Relaxed point defects in Sc3InO6 (Ia-3)

Each is one defect in a periodic cell, named by the atoms that it adds and removes. Nearby atoms may have rearranged, and its site needn't be the most stable one. Unless it was free, the lattice is the bulk crystal's, which may come from another functional.

O in place of one In atom (In7O49Sc24, charge -5), loosely relaxed in r2SCAN:
80
Lattice="0 0 -9.9216 0 9.9216 0 9.9216 0 0" pbc="T T T"
O 6.262 3.69 -9.061
O 1.497 6.137 -9.083
O 3.484 1.292 -8.962
O 8.07 8.49 -8.788
O 0.986 3.429 -8.658
O 4.171 8.462 -8.672
O 6.163 0.981 -8.579
O 5.929 6.323 -8.644
O 3.618 3.972 -8.512
O 8.632 5.918 -8.534
O 8.36 2.196 -8.367
O 1.679 8.605 -8.34
Sc 9.82 7.858 -7.861
O 9.753 0.206 -7.794
Sc 4.941 2.48 -7.839
Sc 7.815 0.174 -7.551
Sc 7.179 4.861 -7.534
Sc 2.084 4.953 -7.501
Sc 2.876 9.87 -7.464
Sc 0.036 2.176 -7.242
Sc 5.058 7.454 -7.151
O 3.671 5.923 -6.478
O 6.306 8.964 -6.385
O 4.079 1.473 -6.269
O 5.961 3.508 -6.328
O 8.602 4.037 -6.336
O 0.997 6.405 -6.349
O 1.553 0.892 -6.231
O 8.942 8.324 -6.114
O 1.45 3.612 -5.973
O 6.437 6.239 -5.991
O 3.612 8.58 -5.953
O 8.507 1.315 -5.765
Sc 2.471 7.098 -5.067
In 4.994 0.016 -4.987
Sc 2.481 2.128 -4.952
Sc 7.506 2.849 -4.972
In 0.014 4.97 -5.04
In 4.974 4.955 -5.043
Sc 7.438 7.752 -4.965
In 0.022 9.87 -5.036
O 1.448 8.584 -4.057
O 6.387 1.331 -3.991
O 3.545 3.677 -4.02
O 8.481 6.248 -3.99
O 0.947 1.403 -3.67
O 3.993 6.396 -3.731
O 5.923 8.485 -3.689
O 8.976 3.549 -3.644
O 6.271 3.995 -3.562
O 1.319 5.922 -3.597
O 3.647 0.97 -3.546
O 8.623 8.929 -3.491
Sc 4.946 2.473 -2.865
Sc 0.024 7.449 -2.821
Sc 7.143 0.026 -2.482
Sc 2.805 4.967 -2.527
Sc 7.8 4.97 -2.508
Sc 2.089 9.883 -2.44
Sc 4.968 7.446 -2.2
Sc 0.006 2.404 -2.125
O 8.497 1.128 -1.536
O 1.3 4.023 -1.481
O 6.237 5.924 -1.51
O 3.682 8.938 -1.481
O 5.826 1.418 -1.374
O 3.963 3.532 -1.366
O 1.116 8.325 -1.406
O 8.932 6.406 -1.341
O 1.558 1.376 -1.132
O 3.547 6.26 -1.069
O 6.4 8.59 -1.068
O 8.473 3.72 -1.01
Sc 7.391 2.214 -0.091
Sc 2.45 2.78 -0.057
In 4.964 9.903 -0.058
In 9.913 4.943 -0.001
In 4.892 4.982 -0.038
Sc 7.421 7.078 -0.009
Sc 2.468 7.745 -0.023

O in place of one In atom (In7O49Sc24, charge +2, atomic moments summing to 0.9 μB), loosely relaxed in r2SCAN:
80
Lattice="0 0 -9.9216 0 9.9216 0 9.9216 0 0" pbc="T T T"
Sc 7.398 7.101 -9.916
In 4.965 9.912 -9.909
O 0.252 0.203 -9.401
O 3.577 1.318 -8.951
O 6.418 3.628 -8.97
O 1.391 6.396 -8.911
O 8.263 8.448 -8.737
O 9.358 1.006 -8.644
O 0.934 3.514 -8.621
O 5.885 6.374 -8.62
O 3.861 8.507 -8.595
O 1.033 9.239 -8.639
O 6.377 0.999 -8.5
O 3.649 3.998 -8.48
O 8.59 5.851 -8.51
Sc 4.986 2.505 -7.79
Sc 9.752 7.386 -7.775
Sc 2.137 5.002 -7.453
Sc 2.87 0.09 -7.398
Sc 7.086 4.942 -7.439
Sc 7.712 9.79 -7.386
Sc 4.921 7.418 -7.12
Sc 0.093 2.518 -7.033
O 1.34 0.964 -6.383
O 8.619 3.967 -6.414
O 3.625 5.946 -6.393
O 6.211 8.912 -6.376
O 4.005 1.434 -6.291
O 5.939 3.52 -6.278
O 0.94 6.398 -6.281
O 8.944 8.459 -6.185
O 8.51 1.317 -6.038
O 1.454 3.655 -5.959
O 6.379 6.263 -5.957
O 3.475 8.632 -5.94
Sc 2.51 2.158 -4.959
Sc 7.451 2.794 -4.977
In 4.955 4.961 -4.971
In 9.903 4.964 -4.973
Sc 2.459 7.102 -4.964
In 9.901 0.012 -4.944
Sc 7.402 7.738 -4.942
In 4.941 9.906 -4.949
O 6.393 1.29 -4.003
O 3.523 3.66 -3.99
O 8.439 6.25 -3.977
O 1.433 8.613 -3.918
O 0.984 1.451 -3.708
O 8.956 3.528 -3.671
O 3.968 6.401 -3.668
O 5.928 8.472 -3.655
O 6.272 3.969 -3.553
O 1.289 5.93 -3.555
O 3.666 0.996 -3.542
O 8.605 8.954 -3.486
Sc 4.962 2.505 -2.834
Sc 9.86 7.389 -2.846
Sc 2.17 0.074 -2.472
Sc 7.751 4.935 -2.496
Sc 2.813 4.976 -2.503
Sc 7.069 9.897 -2.517
Sc 0.1 2.52 -2.18
Sc 4.959 7.424 -2.169
O 8.573 1.132 -1.593
O 6.251 5.925 -1.465
O 3.657 8.948 -1.452
O 1.319 4.066 -1.41
O 1.094 8.356 -1.434
O 5.963 1.463 -1.31
O 3.995 3.537 -1.324
O 8.931 6.387 -1.303
O 1.565 1.424 -1.12
O 8.488 3.591 -0.988
O 3.522 6.27 -0.984
O 6.364 8.629 -0.979
Sc 2.525 7.734 -0.063
Sc 7.397 2.126 -0.045
Sc 2.497 2.833 -0.015
In 4.962 4.948 -0.016
In 0.006 4.979 -0.008

O in place of one In atom (In7O49Sc24, charge -2, atomic moments summing to 0.9 μB), loosely relaxed in r2SCAN:
80
Lattice="0 0 -9.9216 0 9.9216 0 9.9216 0 0" pbc="T T T"
O 3.576 1.382 -8.967
O 6.374 3.638 -8.974
O 1.272 9.674 -8.98
O 1.361 6.339 -8.946
O 8.344 8.471 -8.795
O 0.98 3.559 -8.634
O 5.893 6.402 -8.639
O 3.904 8.522 -8.636
O 6.24 0.948 -8.515
O 8.819 1.557 -8.544
O 3.653 4.03 -8.49
O 8.542 5.804 -8.539
O 1.248 8.761 -7.954
Sc 4.977 2.493 -7.828
Sc 9.666 7.301 -7.734
Sc 7.804 0.019 -7.526
Sc 7.052 4.913 -7.46
Sc 2.121 4.975 -7.464
Sc 2.872 0.114 -7.449
Sc 9.881 2.48 -7.155
Sc 4.947 7.476 -7.135
O 1.313 1.013 -6.432
O 8.585 3.995 -6.395
O 3.634 5.964 -6.422
O 6.252 8.956 -6.415
O 3.985 1.47 -6.284
O 5.921 3.517 -6.273
O 0.929 6.372 -6.277
O 8.914 8.468 -6.23
O 1.443 3.673 -5.956
O 6.377 6.272 -5.97
O 3.528 8.635 -5.956
O 8.489 1.307 -5.911
In 4.956 0.002 -4.974
In 9.904 0.005 -4.98
Sc 2.45 2.148 -4.966
Sc 7.448 2.805 -4.953
In 9.91 4.938 -4.953
In 4.943 4.97 -4.977
Sc 2.446 7.13 -5.002
Sc 7.413 7.783 -4.959
O 1.402 8.623 -4.066
O 6.373 1.31 -4.002
O 3.501 3.666 -4.006
O 8.45 6.253 -4.004
O 0.948 1.435 -3.708
O 8.937 3.52 -3.656
O 3.961 6.418 -3.684
O 5.917 8.478 -3.676
O 3.635 0.975 -3.561
O 1.296 5.945 -3.562
O 6.248 3.982 -3.54
O 8.592 8.931 -3.534
Sc 4.931 2.466 -2.828
Sc 9.917 7.462 -2.821
Sc 7.126 0.03 -2.475
Sc 7.771 4.949 -2.489
Sc 2.796 4.979 -2.51
Sc 2.102 9.909 -2.448
Sc 4.963 7.453 -2.178
Sc 0.016 2.41 -2.119
O 8.524 1.106 -1.586
O 1.301 4.059 -1.455
O 6.239 5.935 -1.478
O 3.687 8.953 -1.465
O 1.125 8.332 -1.426
O 5.878 1.433 -1.33
O 3.979 3.562 -1.343
O 8.914 6.412 -1.33
O 1.595 1.416 -1.148
O 8.483 3.682 -0.984
O 3.515 6.274 -1
O 6.391 8.612 -0.999
Sc 2.461 2.823 -0.054
Sc 2.459 7.746 -0.104
In 4.95 0.007 -0.025
Sc 7.514 2.1 -0.046
In 4.959 4.957 -0.028
In 9.917 4.97 -0.045
Sc 7.426 7.127 -0.019

O in place of one In atom (In7O49Sc24, charge -4, atomic moments summing to 0.9 μB), loosely relaxed in r2SCAN:
80
Lattice="0 0 -9.9216 0 9.9216 0 9.9216 0 0" pbc="T T T"
Sc 2.408 7.784 -9.911
O 6.262 3.667 -9.052
O 3.499 1.281 -8.95
O 1.424 6.198 -9.005
O 8.277 8.448 -8.802
O 6.217 0.915 -8.57
O 1.009 3.503 -8.64
O 5.939 6.347 -8.641
O 4.06 8.451 -8.647
O 3.639 3.962 -8.489
O 8.618 5.835 -8.532
O 9.796 0.701 -8.299
O 8.354 2.227 -8.346
O 1.466 8.692 -8.306
Sc 4.961 2.44 -7.837
Sc 9.871 7.491 -7.836
Sc 7.923 0.128 -7.603
Sc 7.147 4.841 -7.517
Sc 2.124 4.939 -7.48
Sc 2.802 9.873 -7.464
Sc 0.032 2.385 -7.163
Sc 5.038 7.454 -7.144
O 3.675 5.931 -6.451
O 6.321 8.951 -6.422
O 1.434 0.922 -6.288
O 4.035 1.444 -6.28
O 5.957 3.484 -6.313
O 8.617 4.028 -6.326
O 0.984 6.366 -6.304
O 8.993 8.466 -6.245
O 1.471 3.632 -5.953
O 6.444 6.236 -5.991
O 3.584 8.586 -5.954
O 8.531 1.293 -5.834
Sc 2.489 2.105 -4.962
Sc 7.498 2.809 -4.971
In 0.018 4.946 -4.976
In 4.979 4.95 -5.02
Sc 2.479 7.099 -5.028
Sc 7.472 7.786 -5.018
In 0.021 9.896 -4.97
In 5.004 9.919 -5.006
O 6.394 1.308 -3.997
O 3.536 3.659 -4.013
O 8.486 6.263 -4.011
O 1.449 8.585 -4.046
O 0.964 1.414 -3.668
O 3.989 6.386 -3.703
O 5.943 8.456 -3.699
O 3.656 0.95 -3.562
O 8.969 3.523 -3.645
O 6.27 3.975 -3.561
O 1.322 5.924 -3.566
O 8.62 8.923 -3.521
Sc 4.937 2.457 -2.856
Sc 0.027 7.45 -2.807
Sc 7.135 0.008 -2.481
Sc 2.809 4.961 -2.499
Sc 7.786 4.97 -2.517
Sc 2.109 9.882 -2.428
Sc 4.963 7.441 -2.185
Sc 0.013 2.39 -2.113
O 8.494 1.113 -1.547
O 1.299 4.017 -1.464
O 6.234 5.919 -1.502
O 3.683 8.934 -1.462
O 5.825 1.397 -1.363
O 3.966 3.527 -1.351
O 1.109 8.34 -1.404
O 8.933 6.392 -1.338
O 1.578 1.379 -1.136
O 8.461 3.706 -1.023
O 3.51 6.269 -1.018
O 6.407 8.583 -1.037
Sc 7.391 2.193 -0.114
Sc 2.453 2.767 -0.039
In 9.913 4.918 -0.022
In 4.898 4.983 -0.029
Sc 7.447 7.093 -0.003
In 4.956 9.879 -0.027

Sc in place of one O atom (In8O47Sc25, charge +1, atomic moments summing to 1.5 μB), loosely relaxed in r2SCAN:
80
Lattice="0 0 -9.9216 0 9.9216 0 9.9216 0 0" pbc="T T T"
In 0.012 5.008 -9.913
In 4.952 4.964 -9.917
Sc 7.428 7.106 -9.894
Sc 2.489 7.769 -9.894
In 4.965 9.899 -9.898
O 3.517 1.304 -8.985
O 6.415 3.655 -8.951
O 1.439 6.304 -8.918
O 8.468 8.6 -8.91
O 8.914 1.381 -8.729
O 1.025 3.588 -8.677
O 5.94 6.386 -8.602
O 3.977 8.483 -8.602
O 6.28 0.966 -8.5
O 3.654 3.978 -8.492
O 1.289 8.988 -8.483
O 8.633 5.941 -8.435
Sc 4.986 2.476 -7.842
Sc 0 7.499 -7.768
Sc 2.782 0.036 -7.452
Sc 7.772 0.004 -7.399
Sc 9.886 2.482 -7.418
Sc 2.176 5 -7.45
Sc 7.115 4.968 -7.446
Sc 4.964 7.452 -7.116
O 1.359 1.237 -6.505
O 4.131 1.356 -6.362
O 3.685 5.946 -6.405
O 6.277 8.918 -6.385
O 5.884 3.562 -6.299
O 8.653 3.959 -6.337
O 1.029 6.496 -6.292
O 8.957 8.491 -6.185
O 8.416 1.403 -6.026
O 1.442 3.764 -5.878
O 6.431 6.261 -5.937
O 3.484 8.623 -5.944
Sc 2.79 2.253 -5.124
In 9.85 5.196 -5.071
Sc 7.255 2.816 -4.992
Sc 2.527 7.085 -4.951
In 4.944 9.866 -4.956
Sc 0.107 2.395 -4.908
In 4.995 5.022 -4.941
Sc 7.42 7.762 -4.92
In 0.029 9.725 -4.702
O 6.35 1.279 -3.985
O 3.607 3.694 -3.983
O 8.433 6.214 -3.948
O 1.541 8.461 -3.832
O 3.579 1.008 -3.58
O 8.893 3.47 -3.618
O 1.283 5.863 -3.552
O 3.987 6.391 -3.633
O 5.891 8.467 -3.645
O 6.252 3.962 -3.501
O 8.542 8.726 -3.357
Sc 4.945 2.466 -2.791
Sc 0.022 7.344 -2.725
Sc 2.798 4.942 -2.488
Sc 7.746 4.931 -2.45
Sc 2.206 9.855 -2.466
Sc 7.084 9.883 -2.468
Sc 4.953 7.419 -2.124
Sc 9.875 2.505 -2.003
O 8.575 0.955 -1.45
O 1.303 4.006 -1.411
O 6.258 5.925 -1.425
O 3.662 8.942 -1.426
O 5.904 1.408 -1.312
O 3.981 3.519 -1.308
O 8.918 6.367 -1.264
O 0.984 8.441 -1.266
O 1.427 1.296 -1.08
O 3.506 6.262 -0.972
O 6.384 8.594 -0.958
O 8.471 3.655 -0.937
In 9.891 9.865 -0.058
Sc 7.391 2.12 -0.034
Sc 2.502 2.81 -0.034

Sc in place of one O atom (In8O47Sc25, charge +3), loosely relaxed in r2SCAN:
80
Lattice="0 0 -9.9216 0 9.9216 0 9.9216 0 0" pbc="T T T"
In 4.923 4.904 -9.887
Sc 7.415 7.07 -9.885
Sc 2.442 7.747 -9.898
In 4.941 9.836 -9.918
O 3.525 1.256 -8.957
O 1.318 6.309 -8.986
O 6.365 3.572 -8.93
O 8.453 8.57 -8.904
O 8.946 1.399 -8.626
O 0.926 3.539 -8.62
O 5.891 6.336 -8.59
O 3.95 8.436 -8.585
O 6.301 0.858 -8.534
O 1.28 8.941 -8.475
O 8.575 5.918 -8.443
O 3.614 3.914 -8.275
Sc 5.059 2.28 -7.935
Sc 9.85 7.49 -7.722
Sc 1.928 5.06 -7.588
Sc 2.75 9.876 -7.453
Sc 7.086 4.939 -7.435
Sc 7.791 9.875 -7.389
Sc 9.853 2.427 -7.135
Sc 4.952 7.432 -7.091
O 1.264 0.971 -6.409
O 8.592 3.953 -6.375
O 6.236 8.94 -6.377
O 3.909 1.583 -6.251
O 3.667 5.817 -6.285
O 0.944 6.353 -6.279
O 5.813 3.578 -6.213
O 8.983 8.562 -6.174
Sc 3.792 3.796 -6.069
O 8.391 1.327 -5.969
O 1.591 3.612 -5.946
O 6.449 6.307 -5.945
O 3.478 8.602 -5.935
In 9.895 4.917 -4.956
Sc 2.253 1.908 -4.914
Sc 7.416 2.767 -4.936
Sc 2.418 7.082 -4.929
Sc 7.492 7.826 -4.936
In 4.9 9.882 -4.936
In 9.832 0.188 -4.64
In 5.364 5.366 -4.487
O 3.62 3.696 -4.053
O 6.304 1.266 -3.978
O 8.414 6.192 -3.973
O 1.427 8.517 -3.906
O 8.986 3.428 -3.662
O 5.875 8.412 -3.639
O 3.485 0.967 -3.526
O 1.271 5.856 -3.533
O 3.904 6.448 -3.548
O 6.317 3.899 -3.417
O 8.538 8.835 -3.418
Sc 4.909 2.422 -2.791
Sc 9.888 7.379 -2.794
Sc 7.039 9.863 -2.459
Sc 2.761 4.94 -2.435
Sc 7.808 4.928 -2.411
Sc 2.125 9.754 -2.422
Sc 9.837 2.445 -2.095
Sc 4.941 7.428 -2.045
O 8.562 0.927 -1.435
O 1.262 3.936 -1.425
O 6.228 5.873 -1.446
O 3.618 8.896 -1.396
O 5.878 1.386 -1.298
O 3.922 3.476 -1.269
O 8.897 6.357 -1.281
O 0.934 8.417 -1.272
O 1.394 1.27 -1.061
O 8.476 3.58 -0.964
O 3.478 6.204 -0.906
O 6.374 8.563 -0.95
Sc 7.432 2.067 -0.024
Sc 2.416 2.744 -0.011
In 9.851 4.944 -0.003
In 9.873 9.859 -0.013

Sc in place of one O atom (In8O47Sc25, charge +5), loosely relaxed in r2SCAN:
80
Lattice="0 0 -9.9216 0 9.9216 0 9.9216 0 0" pbc="T T T"
Sc 7.457 2.107 -9.896
In 4.973 4.949 -9.877
In 9.858 4.901 -9.896
Sc 7.401 7.053 -9.86
Sc 2.453 7.795 -9.867
In 4.956 9.845 -9.901
In 9.744 9.768 -9.849
Sc 2.568 2.925 -9.738
O 3.448 1.268 -8.994
O 1.318 6.318 -8.986
O 6.363 3.579 -8.89
O 8.389 8.544 -8.847
O 8.983 1.395 -8.571
O 5.891 6.35 -8.559
O 6.302 0.868 -8.501
O 0.955 3.556 -8.547
O 3.93 8.479 -8.545
O 8.576 5.88 -8.438
O 1.239 8.969 -8.437
O 3.622 3.933 -8.265
Sc 5.083 2.282 -7.895
Sc 9.821 7.432 -7.727
Sc 1.935 5.115 -7.538
Sc 7.088 4.939 -7.407
Sc 2.736 9.881 -7.376
Sc 7.762 9.876 -7.353
Sc 9.893 2.436 -7.053
Sc 4.949 7.443 -7.071
O 8.593 3.93 -6.354
O 6.222 8.951 -6.353
O 3.889 1.584 -6.252
O 3.658 5.79 -6.26
O 1.261 0.925 -6.186
O 5.792 3.564 -6.194
O 0.938 6.365 -6.248
O 8.909 8.463 -6.211
Sc 3.747 3.743 -6.05
O 8.46 1.286 -5.876
O 1.583 3.613 -5.901
O 6.438 6.305 -5.919
O 3.483 8.581 -5.891
Sc 7.4 2.771 -4.923
In 9.882 4.949 -4.939
Sc 2.452 7.029 -4.92
Sc 7.443 7.806 -4.9
In 4.937 9.904 -4.931
In 9.825 9.851 -4.865
Sc 2.282 1.958 -4.704
In 5.333 5.34 -4.499
O 3.601 3.66 -4.019
O 1.391 8.497 -3.981
O 6.359 1.273 -3.94
O 8.436 6.244 -3.931
O 8.94 3.481 -3.665
O 5.898 8.431 -3.6
O 3.621 0.931 -3.491
O 1.265 5.841 -3.452
O 3.906 6.426 -3.511
O 6.316 3.919 -3.406
O 8.59 8.901 -3.435
O 0.961 1.256 -3.331
Sc 9.87 7.381 -2.756
Sc 4.973 2.427 -2.743
Sc 2.202 9.646 -2.578
Sc 2.773 4.922 -2.39
Sc 7.791 4.968 -2.399
Sc 7.078 9.873 -2.432
Sc 9.749 2.511 -2.167
Sc 4.956 7.442 -2.029
O 8.66 0.948 -1.362
O 1.305 3.708 -1.353
O 6.248 5.909 -1.422
O 3.631 8.898 -1.37
O 5.945 1.397 -1.258
O 0.955 8.62 -1.271
O 3.982 3.506 -1.222
O 8.946 6.379 -1.241
O 8.432 3.634 -0.949
O 3.46 6.212 -0.872
O 6.4 8.577 -0.928

Sc in place of one O atom (In8O47Sc25, charge +2, atomic moments summing to 0.7 μB), relaxed in r2SCAN:
80
Lattice="0 0 -9.9216 0 9.9216 0 9.9216 0 0" pbc="T T T"
In 0.024 5.027 -9.915
In 4.95 4.967 -9.918
Sc 7.427 7.105 -9.894
Sc 2.497 7.764 -9.889
In 4.967 9.893 -9.89
O 3.515 1.304 -8.972
O 6.414 3.653 -8.959
O 1.447 6.305 -8.908
O 8.462 8.6 -8.901
O 8.914 1.375 -8.741
O 1.025 3.584 -8.673
O 5.94 6.386 -8.605
O 3.97 8.491 -8.592
O 6.281 0.969 -8.496
O 3.65 3.981 -8.496
O 1.282 9.003 -8.476
O 8.639 5.941 -8.434
Sc 4.981 2.479 -7.848
Sc 0.001 7.505 -7.76
Sc 9.867 2.478 -7.487
Sc 7.115 4.973 -7.458
Sc 2.775 0.031 -7.449
Sc 2.187 5.009 -7.444
Sc 7.763 9.908 -7.399
Sc 4.964 7.451 -7.119
O 1.332 1.253 -6.447
O 3.683 5.951 -6.401
O 6.277 8.918 -6.383
O 4.116 1.378 -6.342
O 5.876 3.567 -6.309
O 8.671 3.942 -6.349
O 1.036 6.498 -6.294
O 8.962 8.509 -6.175
O 8.436 1.417 -6.027
O 1.43 3.749 -5.855
O 6.44 6.26 -5.944
O 3.482 8.633 -5.945
Sc 2.809 2.243 -5.099
In 9.849 5.222 -5.08
Sc 0.077 2.443 -4.967
Sc 7.205 2.796 -5.011
In 4.937 9.853 -4.952
In 5.004 5.037 -4.94
Sc 2.525 7.1 -4.946
Sc 7.42 7.759 -4.92
In 0.004 9.756 -4.685
O 6.339 1.271 -3.998
O 3.622 3.69 -3.997
O 8.427 6.198 -3.943
O 1.524 8.493 -3.848
O 3.572 1.01 -3.575
O 8.935 3.398 -3.632
O 1.283 5.876 -3.553
O 3.984 6.393 -3.633
O 5.895 8.461 -3.645
O 6.277 3.952 -3.515
O 8.544 8.729 -3.361
Sc 4.95 2.467 -2.785
Sc 0.023 7.348 -2.726
Sc 2.797 4.948 -2.492
Sc 7.081 9.874 -2.466
Sc 7.746 4.932 -2.438
Sc 2.214 9.841 -2.449
Sc 4.956 7.415 -2.122
Sc 9.889 2.493 -1.967
O 8.577 0.949 -1.449
O 1.306 4.003 -1.404
O 6.264 5.914 -1.43
O 3.67 8.938 -1.42
O 5.901 1.402 -1.316
O 3.984 3.521 -1.317
O 8.917 6.368 -1.266
O 0.994 8.43 -1.266
O 1.426 1.29 -1.07
O 3.505 6.259 -0.975
O 6.386 8.591 -0.956
O 8.493 3.643 -0.941
In 9.884 9.841 -0.069
Sc 7.376 2.117 -0.043
Sc 2.517 2.811 -0.038

Sc in place of one O atom (In8O47Sc25, charge +4, atomic moments summing to 0.5 μB), loosely relaxed in r2SCAN:
80
Lattice="0 0 -9.9216 0 9.9216 0 9.9216 0 0" pbc="T T T"
In 0.022 0.029 -9.862
Sc 7.444 2.092 -9.902
In 4.957 4.935 -9.871
In 9.849 4.909 -9.897
Sc 7.429 7.095 -9.868
Sc 2.456 7.767 -9.865
In 4.942 9.846 -9.901
Sc 2.502 2.856 -9.763
O 1.322 6.297 -8.986
O 3.492 1.263 -8.946
O 6.353 3.582 -8.893
O 8.49 8.61 -8.924
O 5.904 6.354 -8.566
O 6.292 0.86 -8.505
O 8.925 1.443 -8.537
O 0.931 3.555 -8.544
O 3.952 8.466 -8.548
O 8.573 5.91 -8.436
O 1.295 8.932 -8.405
O 3.602 3.912 -8.259
Sc 5.073 2.281 -7.894
Sc 9.842 7.463 -7.757
Sc 1.935 5.096 -7.538
Sc 7.089 4.939 -7.415
Sc 2.763 9.879 -7.373
Sc 7.785 9.878 -7.397
Sc 4.955 7.442 -7.074
Sc 9.886 2.441 -7.04
O 6.231 8.951 -6.36
O 8.591 3.94 -6.345
O 3.661 5.793 -6.258
O 0.939 6.367 -6.251
O 1.265 0.92 -6.226
O 3.898 1.589 -6.226
O 5.798 3.575 -6.186
O 8.91 8.461 -6.23
Sc 3.754 3.75 -6.051
O 8.456 1.277 -5.872
O 1.588 3.61 -5.898
O 6.443 6.307 -5.927
O 3.498 8.578 -5.887
Sc 7.407 2.761 -4.915
In 9.885 4.944 -4.931
Sc 2.444 7.046 -4.915
Sc 7.448 7.809 -4.907
In 4.933 9.891 -4.916
In 9.841 9.851 -4.884
Sc 2.271 1.934 -4.71
In 5.349 5.348 -4.497
O 3.582 3.638 -4.013
O 1.398 8.523 -3.964
O 6.345 1.271 -3.939
O 8.425 6.232 -3.938
O 8.937 3.478 -3.643
O 5.899 8.415 -3.606
O 3.599 0.915 -3.475
O 1.268 5.855 -3.465
O 3.907 6.414 -3.516
O 0.914 1.27 -3.388
O 6.303 3.911 -3.401
O 8.591 8.899 -3.45
Sc 4.945 2.415 -2.74
Sc 9.875 7.382 -2.749
Sc 2.14 9.695 -2.498
Sc 2.763 4.913 -2.388
Sc 7.787 4.956 -2.391
Sc 7.081 9.874 -2.427
Sc 9.771 2.486 -2.128
Sc 4.948 7.437 -2.029
O 8.599 0.958 -1.381
O 1.292 3.78 -1.359
O 6.241 5.906 -1.414
O 3.619 8.897 -1.37
O 5.912 1.389 -1.26
O 8.926 6.364 -1.251
O 0.96 8.491 -1.264
O 3.951 3.484 -1.215
O 8.431 3.627 -0.933
O 3.474 6.205 -0.879
O 6.382 8.577 -0.932

In in place of one O atom (In9O47Sc24, charge +1), loosely relaxed in r2SCAN:
80
Lattice="0 0 -9.9216 0 9.9216 0 9.9216 0 0" pbc="T T T"
In 5.017 0.009 -9.91
In 9.913 0.048 -9.888
Sc 7.408 2.162 -9.902
Sc 2.474 2.861 -9.912
In 4.948 4.992 -9.914
Sc 2.484 7.777 -9.87
O 3.591 1.369 -9.033
O 8.468 8.635 -9.007
O 6.385 3.69 -8.943
O 1.417 6.29 -8.941
O 8.921 1.466 -8.604
O 0.957 3.595 -8.638
O 8.555 5.895 -8.553
O 5.913 6.44 -8.604
O 3.998 8.519 -8.615
O 6.277 1 -8.477
O 3.637 4.021 -8.469
O 1.289 8.975 -8.365
Sc 9.795 7.361 -7.922
Sc 5.002 2.537 -7.808
Sc 2.939 0.119 -7.555
Sc 2.145 5.019 -7.439
Sc 7.076 5.009 -7.428
Sc 7.754 9.916 -7.397
Sc 9.893 2.561 -7.153
Sc 4.949 7.472 -7.09
O 1.507 1.325 -6.725
O 8.586 4.063 -6.362
O 3.663 5.95 -6.378
O 8.692 8.256 -6.441
O 6.188 8.998 -6.373
O 4.075 1.476 -6.296
O 5.936 3.56 -6.279
O 0.976 6.566 -6.254
O 8.459 1.349 -5.926
O 1.421 3.788 -5.925
O 6.366 6.297 -5.918
O 3.427 8.649 -5.937
In 0.823 9.051 -5.867
Sc 2.563 2.241 -5.141
Sc 7.398 2.864 -4.967
In 4.984 4.968 -4.953
In 9.892 5.041 -4.961
In 4.896 0.007 -4.93
Sc 2.584 7.007 -4.853
Sc 7.409 7.798 -4.938
In 9.707 0.808 -4.162
O 6.344 1.332 -3.976
O 3.528 3.675 -4.013
O 8.476 6.313 -3.955
O 1.703 8.446 -3.679
O 3.491 1.051 -3.573
O 8.943 3.553 -3.623
O 4.047 6.345 -3.599
O 5.877 8.525 -3.625
O 6.261 3.989 -3.507
O 1.308 5.896 -3.519
O 8.594 8.958 -3.474
Sc 4.929 2.504 -2.816
Sc 0.035 7.476 -2.773
Sc 7.053 0.018 -2.455
Sc 2.819 4.957 -2.466
Sc 7.753 5.006 -2.486
Sc 2.225 9.867 -2.363
Sc 4.955 7.447 -2.118
Sc 9.841 2.599 -2.008
O 8.571 1.017 -1.408
O 1.308 4.021 -1.419
O 6.254 5.957 -1.432
O 3.684 8.96 -1.377
O 5.912 1.464 -1.31
O 3.973 3.553 -1.305
O 8.944 6.418 -1.306
O 0.969 8.506 -1.185
O 1.405 1.367 -1.026
O 8.442 3.694 -0.957
O 3.497 6.29 -0.958
O 6.389 8.622 -0.983
In 9.919 4.997 -0.021
Sc 7.411 7.119 -0.025

In in place of one O atom (In9O47Sc24, charge +3), loosely relaxed in r2SCAN:
80
Lattice="0 0 -9.9216 0 9.9216 0 9.9216 0 0" pbc="T T T"
Sc 7.379 2.117 -9.894
Sc 2.529 2.826 -9.908
In 0.02 5.038 -9.879
In 4.945 4.971 -9.912
Sc 7.42 7.12 -9.911
Sc 2.508 7.76 -9.916
O 3.54 1.298 -8.983
O 6.381 3.645 -8.944
O 1.487 6.271 -8.909
O 8.475 8.62 -8.947
O 8.928 1.413 -8.597
O 0.996 3.543 -8.597
O 5.94 6.384 -8.612
O 4.001 8.469 -8.632
O 6.29 0.952 -8.491
O 3.644 3.974 -8.458
O 8.617 5.937 -8.465
O 1.304 8.952 -8.469
Sc 4.999 2.482 -7.842
Sc 0.008 7.412 -7.839
Sc 7.103 4.957 -7.453
Sc 2.862 9.882 -7.49
Sc 7.761 9.881 -7.455
Sc 2.162 4.979 -7.429
Sc 9.906 2.49 -7.216
Sc 4.968 7.424 -7.12
O 4.142 1.347 -6.369
O 8.604 3.949 -6.369
O 3.66 5.913 -6.38
O 8.864 8.351 -6.351
O 6.275 8.925 -6.4
O 1.386 0.975 -6.348
O 5.906 3.516 -6.273
O 0.995 6.436 -6.272
O 3.518 8.593 -5.951
O 6.414 6.254 -5.946
O 8.673 1.309 -5.782
O 1.338 3.571 -5.793
Sc 2.879 2.223 -5.153
In 0.157 9.483 -5.2
Sc 7.319 2.819 -4.973
In 9.843 5.108 -5.01
In 5.016 5.007 -4.933
Sc 2.543 7.069 -4.947
Sc 7.401 7.75 -4.942
In 4.965 9.846 -4.945
In 0.315 2.072 -4.355
O 6.363 1.291 -4
O 3.597 3.684 -4
O 8.441 6.261 -3.936
O 1.526 8.611 -3.931
O 3.572 1.018 -3.6
O 8.95 3.513 -3.572
O 4.001 6.397 -3.635
O 5.956 8.472 -3.639
O 8.678 8.928 -3.581
O 6.296 3.961 -3.508
O 1.293 5.94 -3.534
Sc 4.975 2.48 -2.779
Sc 0.005 7.43 -2.762
Sc 2.811 4.973 -2.478
Sc 7.152 9.912 -2.503
Sc 7.741 4.995 -2.427
Sc 2.211 9.882 -2.422
Sc 4.977 7.434 -2.134
Sc 9.838 2.605 -1.75
O 8.607 0.99 -1.392
O 1.315 4.047 -1.357
O 6.259 5.939 -1.424
O 3.671 8.955 -1.447
O 5.944 1.418 -1.321
O 3.982 3.529 -1.308
O 8.939 6.417 -1.28
O 1.005 8.481 -1.287
O 1.424 1.332 -1.031
O 3.523 6.273 -0.985
O 6.419 8.617 -0.997
O 8.434 3.711 -0.857
In 0.002 9.893 0.001
In 4.988 9.902 -0.007
